Relaxed surfaces of ZrRhNi2 (Cmcm)

Miller indices refer to the conventional cell with roughly a = 5.4 Å, b = 9.3 Å, c = 4.4 Å. A slab's termination, or an adsorbate's site, needn't be the most stable one. Unless it was free, the lattice is the bulk crystal's, which may come from another functional.

A (001) slab (8 Ni, 4 Rh and 4 Zr atoms, net moment 3 μB), relaxed in RPBE:
16
Lattice="5.4765 0 0 2.7382 4.7737 0 0 0 21.6056" pbc="T T F"
Rh 5.476 1.647 7.5
Zr 2.738 1.626 7.59
Ni 4.131 4.036 7.552
Ni 6.822 4.036 7.552
Ni 1.301 0.755 9.676
Ni 4.175 0.755 9.676
Zr 5.476 3.205 9.721
Rh 2.738 3.265 9.684
Rh 5.476 1.509 11.922
Zr 2.738 1.569 11.884
Ni 4.039 4.019 11.93
Ni 6.914 4.019 11.93
Zr 5.476 3.147 14.016
Ni 1.393 0.738 14.053
Ni 4.084 0.738 14.053
Rh 2.738 3.126 14.106

A (001) slab with H added as an adsorbate (1 H, 8 Ni, 4 Rh and 4 Zr atoms, net moment 2.2 μB), relaxed in RPBE with the first 8 atoms held:
17
Lattice="5.4765 0 0 2.7382 4.7737 0 0 0 21.6056" pbc="T T F"
Rh 5.476 1.647 6.25
Zr 2.738 1.626 6.34
Ni 4.131 4.036 6.302
Ni 6.822 4.036 6.302
Ni 1.301 0.755 8.426
Ni 4.175 0.755 8.426
Rh 2.738 3.265 8.434
Zr 5.476 3.205 8.471
Zr 2.738 1.579 10.632
Rh 5.476 1.506 10.679
Ni 4.046 4.023 10.682
Ni 6.907 4.023 10.682
Ni 1.412 0.718 12.816
Ni 4.065 0.718 12.816
Zr 5.476 3.129 12.76
Rh 2.738 3.09 12.869
H 2.738 1.453 13.72

A (001) slab with H added as an adsorbate (1 H, 8 Ni, 4 Rh and 4 Zr atoms, net moment 2.3 μB), relaxed in RPBE with the first 8 atoms held:
17
Lattice="5.4765 0 0 2.7382 4.7737 0 0 0 21.6056" pbc="T T F"
Rh 5.476 1.647 6.25
Zr 2.738 1.626 6.34
Ni 4.131 4.036 6.302
Ni 6.822 4.036 6.302
Ni 1.301 0.755 8.426
Ni 4.175 0.755 8.426
Rh 2.738 3.265 8.434
Zr 5.476 3.205 8.471
Zr 2.742 1.575 10.633
Rh 5.478 1.511 10.672
Ni 4.041 4.017 10.679
Ni 6.91 4.028 10.683
Ni 1.389 0.712 12.779
Ni 4.071 0.714 12.818
Zr 5.473 3.122 12.77
Rh 2.716 3.096 12.861
H 3.704 1.993 13.868

A (001) slab with H added as an adsorbate (1 H, 8 Ni, 4 Rh and 4 Zr atoms, net moment 2.2 μB), relaxed in RPBE with the first 8 atoms held:
17
Lattice="5.4765 0 0 2.7382 4.7737 0 0 0 21.6056" pbc="T T F"
Rh 5.476 1.647 6.25
Zr 2.738 1.626 6.34
Ni 4.131 4.036 6.302
Ni 6.822 4.036 6.302
Ni 1.301 0.755 8.426
Ni 4.175 0.755 8.426
Rh 2.738 3.265 8.434
Zr 5.476 3.205 8.471
Zr 2.738 1.585 10.627
Rh 5.476 1.505 10.692
Ni 4.048 4.03 10.674
Ni 6.905 4.03 10.674
Ni 1.402 0.762 12.817
Ni 4.074 0.762 12.817
Rh 2.738 3.138 12.826
Zr 5.476 3.173 12.773
H 2.737 0.475 13.794
